Relaxed point defects in MoSe2 (R3m)

Each is one defect in a periodic cell, named by the atoms that it adds and removes. Nearby atoms may have rearranged, and its site needn't be the most stable one. Unless it was free, the lattice is the bulk crystal's, which may come from another functional.

Zr in place of one Mo atom (Mo15Se32Zr, atomic moments summing to 1.7 μB), loosely relaxed in r2SCAN+rVV10:
48
Lattice="6.6165 -3.82 -6.5331 0 7.64 -6.5331 6.6165 3.82 6.5331" pbc="T T T"
Se 6.621 -1.787 -8.224
Se 6.619 3.821 -8.199
Se 1.755 6.634 -8.224
Se 11.492 6.631 -8.23
Mo 4.946 -0.904 -6.531
Mo 8.281 -0.89 -6.531
Mo 3.315 1.918 -6.534
Mo 6.615 1.922 -6.535
Mo 1.736 4.717 -6.54
Mo 11.5 4.738 -6.542
Mo 4.97 4.779 -6.54
Mo 8.271 4.773 -6.541
Mo 3.403 7.618 -6.54
Mo 6.613 7.63 -6.536
Se 4.957 0.985 -4.864
Se 8.278 0.994 -4.865
Se 3.345 3.801 -4.856
Se 6.62 3.827 -4.878
Se 9.897 3.8 -4.859
Se 1.757 6.632 -4.855
Se 11.491 6.628 -4.851
Se 5 6.672 -4.856
Se 8.251 6.681 -4.875
Se 6.621 -1.794 -4.846
Se 5 -0.965 -1.684
Se 8.251 -0.957 -1.666
Se 9.928 1.917 -1.656
Se 1.659 4.809 -1.665
Se 4.964 4.774 -1.657
Se 8.268 4.777 -1.653
Se 11.573 4.801 -1.666
Se 3.28 7.616 -1.683
Se 9.96 7.616 -1.685
Se 3.302 1.907 -1.645
Se 6.617 1.915 -1.648
Se 6.622 7.656 -1.639
Zr 0.007 0.007 -0.009
Mo 9.88 -0.001 -0.005
Mo 4.955 2.868 0.003
Mo 8.28 2.866 0.002
Mo 3.311 5.736 -0.002
Mo 6.611 5.734 0
Se 3.301 1.901 1.645
Se 6.621 7.666 1.626
Se 6.618 1.911 1.653
Se 9.932 1.91 1.653
Se 4.964 4.778 1.662
Se 8.268 4.78 1.659

Zr in place of one Mo atom (Mo15Se32Zr, charge +2, atomic moments summing to 1.7 μB), relaxed in r2SCAN+rVV10:
48
Lattice="6.6165 -3.82 -6.5331 0 7.64 -6.5331 6.6165 3.82 6.5331" pbc="T T T"
Se 6.619 -1.774 -8.208
Se 6.619 3.815 -8.195
Se 1.764 6.628 -8.229
Se 11.476 6.628 -8.229
Mo 4.957 -0.856 -6.523
Mo 8.284 -0.857 -6.523
Mo 3.308 1.913 -6.53
Mo 6.62 1.913 -6.529
Mo 1.722 4.718 -6.548
Mo 11.518 4.717 -6.549
Mo 4.965 4.778 -6.545
Mo 8.275 4.778 -6.546
Mo 3.407 7.599 -6.542
Mo 9.833 7.598 -6.542
Se 6.62 -1.792 -4.859
Se 3.338 3.807 -4.861
Se 6.62 3.833 -4.884
Se 9.903 3.807 -4.861
Se 1.761 6.631 -4.865
Se 11.477 6.63 -4.866
Se 5.008 6.673 -4.862
Se 8.232 6.673 -4.861
Se 4.954 1.011 -4.848
Se 8.286 1.011 -4.849
Se 5.009 -0.964 -1.687
Se 8.23 -0.964 -1.688
Se 6.62 1.922 -1.654
Se 1.666 4.82 -1.668
Se 4.969 4.767 -1.653
Se 8.27 4.767 -1.652
Se 11.572 4.821 -1.669
Se 3.284 7.61 -1.686
Se 6.62 7.641 -1.656
Se 9.955 7.609 -1.685
Se 3.294 1.912 -1.637
Se 9.945 1.912 -1.636
Mo 6.621 0.01 -0.005
Mo 4.956 2.856 0.009
Mo 8.284 2.856 0.01
Mo 3.318 5.734 0.002
Mo 6.62 5.736 0.001
Se 3.296 1.902 1.643
Se 9.945 1.901 1.642
Se 6.62 7.661 1.634
Se 6.62 1.914 1.665
Se 4.973 4.776 1.665
Se 8.267 4.776 1.665
Zr 6.62 3.812 6.515

Zr in place of one Mo atom (Mo15Se32Zr, charge +1, atomic moments summing to 2.6 μB), relaxed in r2SCAN+rVV10:
48
Lattice="6.6165 -3.82 -6.5331 0 7.64 -6.5331 6.6165 3.82 6.5331" pbc="T T T"
Se 6.62 -1.784 -8.222
Se 6.619 3.819 -8.197
Se 1.756 6.631 -8.231
Se 11.484 6.632 -8.231
Mo 4.95 -0.864 -6.531
Mo 8.29 -0.863 -6.531
Mo 3.309 1.915 -6.534
Mo 6.621 1.915 -6.534
Mo 1.726 4.721 -6.54
Mo 11.514 4.721 -6.541
Mo 4.97 4.778 -6.539
Mo 8.27 4.778 -6.54
Mo 3.393 7.603 -6.539
Mo 9.848 7.603 -6.54
Se 4.956 1.001 -4.856
Se 8.284 1.001 -4.856
Se 3.34 3.802 -4.858
Se 6.62 3.824 -4.879
Se 9.9 3.802 -4.858
Se 1.757 6.629 -4.851
Se 11.483 6.629 -4.851
Se 5.002 6.675 -4.858
Se 8.238 6.675 -4.859
Se 6.62 -1.792 -4.85
Se 5.002 -0.963 -1.682
Se 8.238 -0.963 -1.682
Se 6.619 1.915 -1.661
Se 1.665 4.816 -1.674
Se 4.971 4.771 -1.658
Se 8.269 4.771 -1.658
Se 11.573 4.816 -1.674
Se 3.283 7.617 -1.683
Se 9.956 7.617 -1.683
Se 3.302 1.913 -1.64
Se 9.937 1.913 -1.64
Se 6.62 7.646 -1.647
Zr 0.004 0.003 -0.01
Mo 6.62 0.004 -0.002
Mo 4.97 2.864 0.002
Mo 8.271 2.864 0.003
Mo 3.316 5.735 -0.001
Mo 6.62 5.733 0
Se 3.302 1.906 1.639
Se 9.938 1.906 1.638
Se 6.62 7.657 1.634
Se 6.62 1.911 1.666
Se 4.971 4.774 1.663
Se 8.269 4.774 1.664

Zr in place of one Mo atom (Mo31Se64Zr, charge -2), relaxed in r2SCAN+rVV10:
96
Lattice="-13.2329 0 0 -6.6165 -11.46 0 -6.6165 -3.82 13.0662" pbc="T T T"
Zr -6.616 -11.457 0.005
Mo -14.887 -8.592 0.002
Mo -11.579 -8.592 0.001
Mo -8.278 -8.547 0.003
Mo -4.956 -8.548 0.003
Mo -13.233 -5.728 0.002
Mo -9.912 -5.719 0
Mo -6.617 -5.714 0
Mo -3.322 -5.719 0.001
Mo -11.544 -2.89 0.003
Mo -8.26 -2.869 0
Mo -4.975 -2.869 0
Mo -1.689 -2.89 0.003
Mo -9.884 -0.014 0.002
Mo -6.617 -0.012 0
Mo -3.35 -0.013 0.002
Se -16.548 -9.552 1.646
Se -9.917 -9.552 1.646
Se -13.233 -3.809 1.646
Se -13.233 -9.55 1.654
Se -6.617 -9.454 1.711
Se -14.89 -6.681 1.654
Se -11.577 -6.681 1.654
Se -8.273 -6.663 1.665
Se -4.96 -6.663 1.664
Se -9.909 -3.828 1.665
Se -6.617 -3.817 1.663
Se -3.324 -3.828 1.663
Se -11.498 -0.999 1.711
Se -8.253 -0.96 1.663
Se -4.98 -0.96 1.663
Se -1.733 -0.998 1.71
Se -19.849 -11.46 4.868
Se -16.54 -11.459 4.872
Se -13.232 -11.459 4.872
Se -9.925 -11.459 4.871
Se -18.194 -8.594 4.871
Se -14.887 -8.595 4.869
Se -11.578 -8.595 4.869
Se -8.271 -8.594 4.871
Se -16.54 -5.73 4.871
Se -13.233 -5.73 4.868
Se -9.925 -5.731 4.871
Se -6.616 -5.729 4.874
Se -14.886 -2.866 4.871
Se -11.578 -2.866 4.871
Se -8.27 -2.865 4.874
Se -4.962 -2.865 4.874
Mo -13.233 -13.368 6.533
Mo -18.195 -10.504 6.53
Mo -14.887 -10.503 6.53
Mo -11.579 -10.503 6.53
Mo -8.271 -10.505 6.53
Mo -16.54 -7.64 6.53
Mo -13.233 -7.64 6.528
Mo -9.926 -7.64 6.53
Mo -6.617 -7.64 6.531
Mo -14.887 -4.775 6.53
Mo -11.58 -4.775 6.53
Mo -8.272 -4.775 6.533
Mo -4.962 -4.775 6.533
Mo -13.233 -1.91 6.53
Mo -9.925 -1.909 6.531
Mo -3.309 -1.91 6.531
Se -19.849 -11.46 8.191
Se -16.54 -11.46 8.193
Se -13.233 -11.457 8.19
Se -9.925 -11.46 8.193
Se -18.195 -8.594 8.193
Se -14.886 -8.594 8.191
Se -11.58 -8.594 8.19
Se -8.271 -8.594 8.193
Se -16.539 -5.731 8.191
Se -13.233 -5.731 8.19
Se -9.928 -5.732 8.19
Se -6.616 -5.729 8.196
Se -14.887 -2.866 8.193
Se -11.578 -2.865 8.193
Se -8.27 -2.865 8.196
Se -4.963 -2.865 8.196
Se -23.165 -13.372 11.427
Se -19.849 -13.37 11.416
Se -16.533 -13.372 11.427
Se -13.233 -13.281 11.366
Se -21.505 -10.501 11.416
Se -18.193 -10.501 11.416
Se -14.888 -10.485 11.405
Se -11.577 -10.486 11.406
Se -19.849 -7.629 11.427
Se -16.527 -7.647 11.405
Se -13.233 -7.637 11.405
Se -9.938 -7.647 11.406
Se -18.118 -4.817 11.364
Se -14.871 -4.779 11.406
Se -11.594 -4.779 11.406
Se -8.345 -4.816 11.366

Zr in place of one Mo atom (Mo31Se64Zr, charge -1, atomic moments summing to 0.9 μB), relaxed in r2SCAN+rVV10:
96
Lattice="-13.2329 0 0 -6.6165 -11.46 0 -6.6165 -3.82 13.0662" pbc="T T T"
Mo -14.895 -8.596 -0.001
Mo -11.574 -8.594 -0.001
Mo -8.276 -8.539 -0.001
Mo -4.96 -8.537 -0.001
Mo -13.233 -5.722 -0.001
Mo -11.541 -2.892 -0.001
Mo -1.691 -2.893 -0.001
Mo -3.355 -0.017 -0.001
Zr -0.005 -0.002 -0.001
Se -16.551 -9.553 1.643
Se -9.916 -9.552 1.644
Se -13.233 -3.809 1.645
Se -13.233 -9.546 1.651
Se -6.617 -9.445 1.692
Se -14.887 -6.683 1.651
Se -11.579 -6.682 1.652
Se -8.275 -6.655 1.662
Se -4.957 -6.654 1.66
Se -9.907 -3.832 1.66
Se -6.616 -3.816 1.663
Se -3.324 -3.832 1.658
Se -11.492 -1.004 1.695
Se -8.246 -0.961 1.659
Se -4.985 -0.96 1.658
Se -1.741 -1.003 1.697
Se -19.849 -11.46 4.87
Se -16.541 -11.46 4.872
Se -13.232 -11.459 4.873
Se -9.925 -11.46 4.873
Se -18.195 -8.594 4.872
Se -14.888 -8.595 4.87
Se -11.578 -8.595 4.87
Se -8.271 -8.594 4.873
Se -16.541 -5.73 4.873
Se -13.233 -5.729 4.87
Se -9.925 -5.73 4.874
Se -6.616 -5.729 4.876
Se -14.887 -2.865 4.873
Se -11.578 -2.865 4.873
Se -8.271 -2.865 4.876
Se -4.962 -2.865 4.876
Mo -13.233 -13.369 6.534
Mo -18.196 -10.504 6.53
Mo -14.888 -10.503 6.53
Mo -11.578 -10.503 6.53
Mo -8.271 -10.505 6.53
Mo -16.541 -7.64 6.53
Mo -13.233 -7.64 6.527
Mo -9.925 -7.64 6.531
Mo -6.617 -7.639 6.532
Mo -14.887 -4.775 6.53
Mo -11.58 -4.775 6.531
Mo -8.272 -4.775 6.535
Mo -4.962 -4.775 6.534
Mo -13.233 -1.91 6.531
Mo -9.925 -1.91 6.533
Mo -3.309 -1.91 6.532
Se -19.849 -11.46 8.191
Se -16.54 -11.459 8.192
Se -13.233 -11.457 8.19
Se -9.925 -11.46 8.192
Se -18.194 -8.595 8.192
Se -14.886 -8.595 8.189
Se -11.58 -8.594 8.189
Se -8.271 -8.595 8.192
Se -16.538 -5.732 8.19
Se -13.233 -5.732 8.189
Se -9.927 -5.732 8.191
Se -6.616 -5.729 8.196
Se -14.887 -2.866 8.193
Se -11.578 -2.866 8.193
Se -8.27 -2.865 8.196
Se -4.963 -2.865 8.196
Se -23.167 -13.373 11.423
Se -19.849 -13.366 11.414
Se -16.532 -13.372 11.422
Se -13.233 -13.268 11.377
Se -21.503 -10.504 11.414
Se -18.195 -10.503 11.414
Se -14.89 -10.477 11.404
Se -11.575 -10.476 11.406
Se -16.523 -7.652 11.404
Se -9.941 -7.651 11.407
Se -19.849 -7.63 11.421
Se -13.233 -7.636 11.402
Se -18.111 -4.822 11.372
Se -14.863 -4.781 11.406
Se -11.6 -4.78 11.406
Se -8.354 -4.821 11.371
Mo -16.533 -9.542 13.064
Mo -13.234 -9.531 13.065
Mo -9.932 -9.542 13.064
Mo -14.876 -6.689 13.064
Mo -11.592 -6.689 13.064
Mo -16.494 -3.841 13.065
Mo -13.233 -3.825 13.064
